Relaxed structures: P63mc CdSe(10-10) on R-3m Bi2Se3(0001)

1 cell of CdSe(10-10) on 2 of Bi2Se3(0001), with [1-210] along [1-210]; the film is strained by +1.9% and −4.2% in the plane and +1.4% along its normal. The learned potential PET-MAD placed the film on the substrate, for up to three pairs of terminations. DFT then relaxed up to 6 Å on each side of the interface, with the rest of the substrate held and the rest of the film rigid, and the same atoms of each slab alone.

The interface (12 Bi, 12 Cd and 30 Se atoms), relaxed in r2SCAN+rVV10:
54
Lattice="4.1476 0 0 0 7.1838 0 0 0 64" pbc="T T F"
Se 0.008 0.007 7.226
Se 2.082 3.599 7.226
Bi 2.08 1.204 8.765
Bi 0.006 4.795 8.765
Se 0.005 2.398 10.702
Se 2.079 5.99 10.702
Bi 0 0 12.621
Bi 2.074 3.592 12.621
Se 2.074 1.197 14.18
Se 0 4.789 14.18
Se 0 2.395 16.926
Se 2.074 5.986 16.926
Bi 0 0 18.485
Bi 2.074 3.592 18.485
Se 2.074 1.197 20.42
Se 0 4.789 20.42
Bi 0 2.395 22.356
Bi 2.074 5.986 22.356
Se 0 0 23.915
Se 2.074 3.592 23.915
Se 2.074 1.197 26.661
Se 0 4.789 26.661
Bi 0 2.395 28.22
Bi 2.074 5.986 28.22
Se 2.073 3.556 30.102
Se 4.147 0.018 30.192
Bi 4.145 4.817 32.036
Bi 2.07 1.186 32.121
Se 2.072 5.946 33.586
Se 4.144 2.421 33.678
Se 0 6.526 36.181
Cd 0.001 1.855 36.618
Se 2.075 3.113 37.576
Cd 2.074 5.819 37.589
Cd 2.079 2.185 40.071
Se 2.078 6.717 40.062
Se 0.005 3.113 41.402
Cd 0.004 5.767 41.363
Se 0.004 6.705 43.837
Cd 0.005 2.177 43.876
Se 2.079 3.113 45.204
Cd 2.077 5.767 45.165
Se 2.078 6.705 47.639
Cd 2.079 2.177 47.678
Se 0.005 3.113 49.005
Cd 0.004 5.767 48.967
Se 0.004 6.705 51.441
Cd 0.005 2.177 51.48
Cd 2.079 5.717 52.71
Se 2.079 3.068 52.841
Se 2.078 6.63 55.206
Cd 2.082 2.169 55.373
Cd 0.004 5.224 55.902
Se 0.008 2.873 56.795

The strained slab of P63mc CdSe(10-10) alone (12 Cd and 12 Se atoms), relaxed in r2SCAN+rVV10:
24
Lattice="4.1476 0 0 0 7.1838 0 0 0 34.56" pbc="T T F"
Se 0.005 6.446 6.907
Cd 0.009 1.617 7.796
Cd 2.08 5.742 8.33
Se 2.081 3.02 8.496
Se 2.079 6.639 10.863
Cd 2.082 2.104 10.988
Cd 0.006 5.745 12.222
Se 0.007 3.091 12.261
Cd 0.007 2.155 14.735
Se 0.006 6.683 14.696
Cd 2.079 5.745 16.023
Se 2.081 3.091 16.062
Cd 2.081 2.155 18.537
Se 2.08 6.683 18.498
Cd 0.006 5.745 19.825
Se 0.007 3.091 19.864
Cd 0.007 2.155 22.338
Se 0.006 6.683 22.299
Cd 2.081 5.695 23.569
Se 2.081 3.046 23.699
Se 2.08 6.608 26.065
Cd 2.084 2.147 26.231
Cd 0.006 5.202 26.761
Se 0.01 2.851 27.654
